Computed properties of CsNaLiSb (P21/m)

CsNaLiSb was built from Cs2LiSb (Cmcm; itself a constructed crystal) by replacing 50% of the Cs by Rb in an ordered pattern, then replacing Rb by Na.

The geometry is from PBEsol (VASP, 520 eV cutoff) under symmetry constraints. Single-point runs followed with the hybrid HSE06 (VASP). Values from the machine-learned potential PET-MAD-S 1.6+D3(BJ) follow a separate relaxation.

Computing times, on virtual CPUs of a shared Intel Xeon server
Method | k-points | One run
PBEsol (VASP) | 4×3×4 | 2.3 min on 1 CPU
DD-r2SCANH (VASP) | 2×2×2 | 3.1 min on 4 CPUs
HSE06 (VASP) | 3×3×3 | 2.5 min on 16 CPUs
PET-MAD-S 1.6+D3(BJ) | n/a | under 1 s on 1 CPU
One run is the wall time to compute the 8-atom cell from scratch, at fixed geometry with those k-points, plus any analysis of its bands, orbitals and charges, which differs between methods. One run of DD-r2SCANH (VASP) leaves out the run for its permittivity. Semilocal runs correct the energies, forces and stresses of HSE06 (VASP) for a coarse k-mesh, and a single run's time leaves them out.

An atom moved by 0.9 Å as the cell relaxed, so its bonds may not be those that it was built with. The cell's proportions changed by 31% as it relaxed. Spin-orbit coupling is left out of the properties listed below, though the crystal holds Sb. The HSE06 k-mesh is coarse, which can put its gap about 0.05 eV off.

The crystal is monoclinic (P21/m). Its primitive cell in fractional coordinates:
a, b, c = 7.496, 6.958, 5.719 Å; α, β, γ = 90°, 90°, 85.14°
Li 0 0 0
Li 0 0 0.5
Sb 0.1987 0.738 0.25
Sb 0.8013 0.262 0.75
Na 0.9002 0.4454 0.25
Na 0.0998 0.5546 0.75
Cs 0.5541 0.7715 0.75
Cs 0.4459 0.2285 0.25

At 0 K, PBEsol finds no imaginary vibration at the zone centre, though PET-MAD-S 1.6+D3(BJ) finds it unstable, with imaginary vibration at the zone centre (down to 78i cm⁻¹).

Property | PBEsol | HSE06 | PET-MAD-S 1.6+D3(BJ)
Band gap (eV) | 0.77 | 1.36 | n/a
Formation energy (eV/atom) | −0.451 | n/a | −0.580
Volume per atom (Å³) | 37.16 | n/a | 36.38
Bulk modulus (GPa) | 12 | n/a | 12

In PBEsol the gap is indirect; the valence edge is mainly Sb p; the conduction edge is mainly Sb s and Cs s. The hybrid DD-r2SCANH in the program VASP disagrees on the band gap, giving 1.74 eV. mBEEF in the program VASP has no result, as its relaxation didn't settle in 14 steps.